Relaxed crystal structures

TiTa2N5 (Cmcm), relaxed in r2SCAN:
{"group": "Cmcm", "cell": {"a": 3.907, "b": 10.122, "c": 10.105}, "sites": [["Ti", "4c", 0, 0.1987, 0.25], ["Ta", "8f", 0, 0.1364, 0.5652], ["N", "4c", 0, 0.7648, 0.25], ["N", "8f", 0, 0.0473, 0.1209], ["N", "8f", 0, 0.3076, 0.0737]]}

CaTi2Ta4N10 (Amm2), relaxed in r2SCAN:
{"group": "Amm2", "cell": {"a": 10.193, "b": 3.961, "c": 10.175}, "sites": [["Ca", "2a", 0, 0, 0.5101], ["Ti", "2a", 0, 0, 0.2171], ["Ti", "2b", 0.5, 0, 0.7987], ["Ta", "4c", 0.317, 0, 0.1338], ["Ta", "4c", 0.2006, 0, 0.8625], ["N", "2a", 0, 0, 0.7575], ["N", "2b", 0.5, 0, 0.2349], ["N", "4c", 0.1314, 0, 0.0502], ["N", "4c", 0.3733, 0, 0.954], ["N", "4c", 0.1691, 0, 0.3243], ["N", "4c", 0.3208, 0, 0.692]]}

LaTi3Ta3N10 (Amm2), relaxed in r2SCAN:
{"group": "Amm2", "cell": {"a": 10.306, "b": 3.946, "c": 10.246}, "sites": [["La", "2a", 0, 0, 0.5031], ["Ti", "2a", 0, 0, 0.2221], ["Ta", "2b", 0.5, 0, 0.8052], ["Ta", "4c", 0.3065, 0, 0.1333], ["Ti", "4c", 0.2083, 0, 0.853], ["N", "2a", 0, 0, 0.7605], ["N", "2b", 0.5, 0, 0.2401], ["N", "4c", 0.1327, 0, 0.0516], ["N", "4c", 0.3705, 0, 0.954], ["N", "4c", 0.1745, 0, 0.3202], ["N", "4c", 0.3212, 0, 0.6924]]}

CaTi2Ta4N10 (Cm), relaxed in r2SCAN:
{"group": "Cm", "cell": {"a": 10.171, "b": 3.944, "c": 10.251, "beta": 89}, "sites": [["Ca", "2a", 0.5075, 0, 0.0011], ["Ti", "2a", 0.2181, 0, 0.013], ["Ta", "2a", 0.8018, 0, 0.4979], ["Ta", "2a", 0.1358, 0, 0.3056], ["Ta", "2a", 0.1278, 0, 0.6918], ["Ti", "2a", 0.8626, 0, 0.2023], ["Ta", "2a", 0.8543, 0, 0.8074], ["N", "2a", 0.7566, 0, -0.0008], ["N", "2a", 0.2386, 0, 0.4997], ["N", "2a", 0.053, 0, 0.1301], ["N", "2a", 0.0423, 0, 0.8681], ["N", "2a", 0.9548, 0, 0.3688], ["N", "2a", 0.9521, 0, 0.6272], ["N", "2a", 0.3239, 0, 0.1709], ["N", "2a", 0.3169, 0, 0.8303], ["N", "2a", 0.694, 0, 0.3205], ["N", "2a", 0.6886, 0, 0.6798]]}

CaTi2Nb4N10 (Cm), relaxed in r2SCAN:
{"group": "Cm", "cell": {"a": 10.229, "b": 3.938, "c": 10.28, "beta": 88.88}, "sites": [["Ca", "2a", 0.5113, 0, -0.0005], ["Ti", "2a", 0.223, 0, 0.0169], ["Nb", "2a", 0.7977, 0, 0.4978], ["Nb", "2a", 0.132, 0, 0.307], ["Nb", "2a", 0.1232, 0, 0.6919], ["Ti", "2a", 0.8635, 0, 0.2012], ["Nb", "2a", 0.8538, 0, 0.8077], ["N", "2a", 0.7558, 0, 0.0026], ["N", "2a", 0.2384, 0, 0.499], ["N", "2a", 0.0556, 0, 0.1304], ["N", "2a", 0.0413, 0, 0.8665], ["N", "2a", 0.955, 0, 0.369], ["N", "2a", 0.9518, 0, 0.6263], ["N", "2a", 0.3303, 0, 0.1688], ["N", "2a", 0.3194, 0, 0.8349], ["N", "2a", 0.6965, 0, 0.3193], ["N", "2a", 0.6892, 0, 0.6796]]}

SrTi2Ta4N10 (Cm), relaxed in r2SCAN:
{"group": "Cm", "cell": {"a": 10.324, "b": 3.928, "c": 10.472, "beta": 87.3}, "sites": [["Sr", "2a", 0.5095, 0, -0.009], ["Ti", "2a", 0.2288, 0, 0.0312], ["Ta", "2a", 0.8, 0, 0.5006], ["Ta", "2a", 0.1386, 0, 0.3116], ["Ta", "2a", 0.1156, 0, 0.6882], ["Ti", "2a", 0.8684, 0, 0.2118], ["Ta", "2a", 0.8412, 0, 0.8036], ["N", "2a", 0.7706, 0, 0.005], ["N", "2a", 0.2363, 0, 0.4964], ["N", "2a", 0.0661, 0, 0.1346], ["N", "2a", 0.0267, 0, 0.8537], ["N", "2a", 0.9571, 0, 0.3695], ["N", "2a", 0.9439, 0, 0.6227], ["N", "2a", 0.3303, 0, 0.1795], ["N", "2a", 0.3011, 0, 0.8278], ["N", "2a", 0.6994, 0, 0.3229], ["N", "2a", 0.6813, 0, 0.6752]]}

YHfTi2Ta3N10 (Amm2), relaxed in r2SCAN:
{"group": "Amm2", "cell": {"a": 10.372, "b": 3.891, "c": 10.316}, "sites": [["Y", "2a", 0, 0, 0.4833], ["Hf", "2a", 0, 0, 0.2085], ["Ta", "2b", 0.5, 0, 0.8053], ["Ta", "4c", 0.3086, 0, 0.1312], ["Ti", "4c", 0.2088, 0, 0.856], ["N", "2a", 0, 0, 0.7774], ["N", "2b", 0.5, 0, 0.2365], ["N", "4c", 0.1316, 0, 0.0433], ["N", "4c", 0.3725, 0, 0.9546], ["N", "4c", 0.1784, 0, 0.3214], ["N", "4c", 0.3228, 0, 0.6921]]}

LaHfTi2Ta3N10 (Amm2), relaxed in r2SCAN:
{"group": "Amm2", "cell": {"a": 10.45, "b": 3.935, "c": 10.36}, "sites": [["La", "2a", 0, 0, 0.4887], ["Hf", "2a", 0, 0, 0.2125], ["Ta", "2b", 0.5, 0, 0.8053], ["Ta", "4c", 0.3089, 0, 0.1332], ["Ti", "4c", 0.215, 0, 0.8539], ["N", "2a", 0, 0, 0.7781], ["N", "2b", 0.5, 0, 0.2384], ["N", "4c", 0.1359, 0, 0.0465], ["N", "4c", 0.3728, 0, 0.9543], ["N", "4c", 0.1842, 0, 0.3169], ["N", "4c", 0.3252, 0, 0.6919]]}

Sc4ZrTi2N8 (Immm), relaxed in r2SCAN:
{"group": "Immm", "cell": {"a": 6.165, "b": 6.27, "c": 8.905}, "sites": [["Ti", "2a", 0, 0, 0], ["Ti", "2b", 0, 0.5, 0.5], ["Zr", "2d", 0.5, 0, 0.5], ["Sc", "8k", 0.25, 0.25, 0.25], ["N", "8n", 0.2433, 0.231, 0], ["N", "4i", 0, 0, 0.2292], ["N", "4j", 0.5, 0, 0.2466]]}

CaTi2Nb4N10 (P21/m), relaxed in r2SCAN:
{"group": "P2_1/m", "cell": {"a": 6.035, "b": 13.508, "c": 5.242, "beta": 106.62}, "sites": [["Ca", "2e", 0.2583, 0.25, 0.0256], ["Ti", "2a", 0, 0, 0], ["Ti", "2b", 0.5, 0, 0], ["Nb", "4f", 0.1273, 0.1152, 0.5148], ["Nb", "4f", 0.6359, 0.1209, 0.5364], ["N", "2e", 0.1028, 0.25, 0.3967], ["N", "2e", 0.5968, 0.25, 0.3893], ["N", "4f", 0.1838, 0.5476, 0.7369], ["N", "4f", 0.6867, 0.5513, 0.7453], ["N", "4f", 0.0502, 0.6288, 0.2166], ["N", "4f", 0.5584, 0.6275, 0.2182]]}

CaTi2Nb4N10 (P21/m), relaxed in r2SCAN:
{"group": "P2_1/m", "cell": {"a": 5.42, "b": 10.179, "c": 7.855, "beta": 108.03}, "sites": [["Ca", "2e", 0.2344, 0.25, 0.2503], ["Ti", "2e", 0.1898, 0.25, 0.6127], ["Ti", "2e", 0.6648, 0.25, 0.0749], ["Nb", "4f", 0.2012, 0.0522, 0.9254], ["Nb", "4f", 0.2887, 0.5635, 0.5606], ["N", "2e", 0.3578, 0.25, 0.8758], ["N", "2e", 0.8694, 0.25, 0.3877], ["N", "4f", 0.0338, 0.0717, 0.6589], ["N", "4f", 0.0623, 0.6212, 0.9729], ["N", "4f", 0.4162, 0.1204, 0.5113], ["N", "4f", 0.4781, 0.5828, 0.8446]]}
